Relaxed crystal structures

Gd3LuTi4O14 (R-3m), relaxed in r2SCAN:
{"group": "R-3m", "cell": {"a": 7.165, "c": 17.553}, "sites": [["Gd", "9e", 0.5, 0, 0], ["Lu", "3b", 0, 0, 0.5], ["Ti", "3a", 0, 0, 0], ["Ti", "9d", 0.5, 0, 0.5], ["O", "6c", 0, 0, 0.3786], ["O", "18h", 0.1366, 0.8634, 0.1921], ["O", "18h", 0.8642, 0.1358, 0.0571]]}

Gd3LuTi4O14 (C2), relaxed in r2SCAN:
{"group": "C2", "cell": {"a": 12.4, "b": 7.238, "c": 7.14, "beta": 125.13}, "sites": [["Gd", "2a", 0, 0, 0], ["Gd", "4c", 0.2421, 0.2506, 0.5036], ["Lu", "2b", 0, 0.9511, 0.5], ["Ti", "2a", 0, 0.5032, 0], ["Ti", "2b", 0, 0.4913, 0.5], ["Ti", "4c", 0.2437, 0.2332, 0.9982], ["O", "4c", 0.078, 0.4952, 0.3275], ["O", "4c", 0.1224, 0.9931, 0.3815], ["O", "4c", 0.1239, 0.6999, 0.6704], ["O", "4c", 0.1246, 0.2895, 0.081], ["O", "4c", 0.1253, 0.6971, 0.0765], ["O", "4c", 0.1277, 0.3035, 0.6794], ["O", "4c", 0.1684, 0.9956, 0.9124]]}

Gd3ErTi4O14 (R-3m), relaxed in r2SCAN:
{"group": "R-3m", "cell": {"a": 7.167, "c": 17.581}, "sites": [["Gd", "9e", 0.5, 0, 0], ["Er", "3b", 0, 0, 0.5], ["Ti", "3a", 0, 0, 0], ["Ti", "9d", 0.5, 0, 0.5], ["O", "6c", 0, 0, 0.3777], ["O", "18h", 0.1365, 0.8635, 0.1922], ["O", "18h", 0.8644, 0.1356, 0.0572]]}

Gd2UO6 (P-3m1), relaxed in r2SCAN:
{"group": "P-3m1", "cell": {"a": 3.863, "c": 9.171}, "sites": [["U", "1a", 0, 0, 0], ["Gd", "2d", "1/3", "2/3", 0.3421], ["O", "2c", 0, 0, 0.214], ["O", "2d", "1/3", "2/3", 0.0599], ["O", "2d", "1/3", "2/3", 0.5939]]}

Gd2UO6 (P-3m1), relaxed in HSE06:
{"group": "P-3m1", "cell": {"a": 3.861, "c": 9.115}, "sites": [["U", "1a", 0, 0, 0], ["Gd", "2d", "1/3", "2/3", 0.3413], ["O", "2c", 0, 0, 0.2113], ["O", "2d", "1/3", "2/3", 0.0597], ["O", "2d", "1/3", "2/3", 0.595]]}

LaGdUO6 (P-3m1), relaxed in r2SCAN:
{"group": "P-3m1", "cell": {"a": 3.914, "c": 18.711}, "sites": [["U", "1a", 0, 0, 0], ["U", "1b", 0, 0, 0.5], ["Gd", "2d", "1/3", "2/3", 0.1653], ["La", "2d", "1/3", "2/3", 0.674], ["O", "2c", 0, 0, 0.1041], ["O", "2c", 0, 0, 0.395], ["O", "2d", "1/3", "2/3", 0.029], ["O", "2d", "1/3", "2/3", 0.5277], ["O", "2d", "1/3", "2/3", 0.2894], ["O", "2d", "1/3", "2/3", 0.8044]]}

LaGdUO6 (P21/m), relaxed in r2SCAN:
{"group": "P2_1/m", "cell": {"a": 6.767, "b": 3.913, "c": 9.388, "beta": 90.11}, "sites": [["U", "2e", 0.7528, 0.25, -0.0009], ["Gd", "2e", 0.0816, 0.25, 0.3437], ["La", "2e", 0.5845, 0.75, 0.3359], ["O", "2e", 0.0839, 0.25, 0.0554], ["O", "2e", 0.5829, 0.75, 0.0567], ["O", "2e", 0.7576, 0.25, 0.2089], ["O", "2e", 0.2431, 0.75, 0.2085], ["O", "2e", 0.0721, 0.25, 0.5923], ["O", "2e", 0.5944, 0.75, 0.595]]}

GdAcUO6 (P21/m), relaxed in r2SCAN:
{"group": "P2_1/m", "cell": {"a": 6.826, "b": 3.955, "c": 9.59, "beta": 90.29}, "sites": [["U", "2e", 0.7553, 0.25, -0.0015], ["Gd", "2e", 0.0803, 0.25, 0.3463], ["Ac", "2e", 0.5848, 0.75, 0.3313], ["O", "2e", 0.0842, 0.25, 0.0507], ["O", "2e", 0.5825, 0.75, 0.0541], ["O", "2e", 0.7628, 0.25, 0.2048], ["O", "2e", 0.2391, 0.75, 0.2041], ["O", "2e", 0.0634, 0.25, 0.5914], ["O", "2e", 0.6033, 0.75, 0.5948]]}

LaGdUO6 (Imm2), relaxed in r2SCAN:
{"group": "Imm2", "cell": {"a": 3.909, "b": 5.491, "c": 11.334}, "sites": [["U", "2a", 0, 0, 0], ["La", "2a", 0, 0, 0.3338], ["Gd", "2a", 0, 0, 0.663], ["O", "4d", 0, 0.2752, 0.5027], ["O", "4d", 0, 0.242, 0.1497], ["O", "4d", 0, 0.2291, 0.847]]}

LaGdUO6 (C2/m), relaxed in r2SCAN:
{"group": "I2/m", "cell": {"a": 6.778, "b": 3.907, "c": 18.765, "beta": 90.1}, "sites": [["U", "4i", 0.0023, 0, 0.2497], ["Gd", "4i", 0.335, 0, 0.4211], ["La", "4i", 0.3326, 0, 0.9185], ["O", "4i", 0.334, 0, 0.2782], ["O", "4i", 0.3332, 0, 0.7781], ["O", "4i", 0.0066, 0, 0.3542], ["O", "4i", 0.9949, 0, 0.8546], ["O", "4i", 0.3414, 0, 0.5457], ["O", "4i", 0.3243, 0, 0.0482]]}
